Relaxed structures: Hf4Zr3Ti3Rh2

In Hf4Zr3Ti3Rh2, a fraction x of the Rh atoms was replaced by Cu. Every composition used one cell of 12 atoms with 2 of these sites, and the atoms and the lattice relaxed.

Hf4Zr3Ti3Rh2 (R-3m), relaxed in r2SCAN (VASP):
{"group": "R-3m", "cell": {"a": 5.732, "c": 24.718}, "sites": [["Hf", "6c", 0, 0, 0.0649], ["Hf", "6c", 0, 0, 0.4415], ["Rh", "6c", 0, 0, 0.2449], ["Ti", "9d", 0, 0.5, 0.5], ["Zr", "9e", 0, 0.5, 0]]}

Hf4Zr3Ti3Rh2 (R-3m), relaxed in PBEsol (VASP):
{"group": "R-3m", "cell": {"a": 5.655, "c": 24.607}, "sites": [["Hf", "6c", 0, 0, 0.0587], ["Hf", "6c", 0, 0, 0.4347], ["Rh", "6c", 0, 0, 0.2554], ["Ti", "9e", 0, 0.5, 0], ["Zr", "9d", 0, 0.5, 0.5]]}

Hf4Zr3Ti3Rh2 (R-3m), relaxed in SOGGA (VASP):
{"group": "R-3m", "cell": {"a": 5.638, "c": 24.616}, "sites": [["Hf", "6c", 0, 0, 0.0653], ["Hf", "6c", 0, 0, 0.4412], ["Rh", "6c", 0, 0, 0.2447], ["Ti", "9d", 0, 0.5, 0.5], ["Zr", "9e", 0, 0.5, 0]]}

Hf4Zr3Ti3CuRh (R3m), unstable to distortion according to a learned potential, relaxed in PBEsol (VASP):
{"group": "R3m", "cell": {"a": 5.653, "c": 24.631}, "sites": [["Cu", "3a", 0, 0, 0.0044], ["Hf", "3a", 0, 0, 0.1848], ["Hf", "3a", 0, 0, 0.315], ["Hf", "3a", 0, 0, 0.6911], ["Hf", "3a", 0, 0, 0.8085], ["Rh", "3a", 0, 0, 0.4942], ["Ti", "9b", 0.0003, 0.5002, 0.7506], ["Zr", "9b", 0.0002, 0.5001, 0.2501]]}

Hf4Zr3Ti3CuRh (R3m), unstable to distortion according to a learned potential, relaxed in SOGGA (VASP):
{"group": "R3m", "cell": {"a": 5.637, "c": 24.643}, "sites": [["Cu", "3a", 0, 0, 0.9957], ["Hf", "3a", 0, 0, 0.1913], ["Hf", "3a", 0, 0, 0.309], ["Hf", "3a", 0, 0, 0.685], ["Hf", "3a", 0, 0, 0.8152], ["Rh", "3a", 0, 0, 0.5057], ["Ti", "9b", 0.1668, 0.3336, 0.5827], ["Zr", "9b", 0.1668, 0.3336, 0.0833]]}

Hf4Zr3Ti3Cu2 (R-3m), unstable to distortion according to a learned potential, relaxed in PBEsol (VASP):
{"group": "R-3m", "cell": {"a": 5.644, "c": 24.672}, "sites": [["Cu", "6c", 0, 0, 0.2542], ["Hf", "6c", 0, 0, 0.0585], ["Hf", "6c", 0, 0, 0.4348], ["Ti", "9e", 0, 0.5, 0], ["Zr", "9d", 0, 0.5, 0.5]]}

Hf4Zr3Ti3Cu2 (R-3m), unstable to distortion according to a learned potential, relaxed in SOGGA (VASP):
{"group": "R-3m", "cell": {"a": 5.627, "c": 24.696}, "sites": [["Cu", "6c", 0, 0, 0.2459], ["Hf", "6c", 0, 0, 0.0652], ["Hf", "6c", 0, 0, 0.4414], ["Ti", "9d", 0, 0.5, 0.5], ["Zr", "9e", 0, 0.5, 0]]}
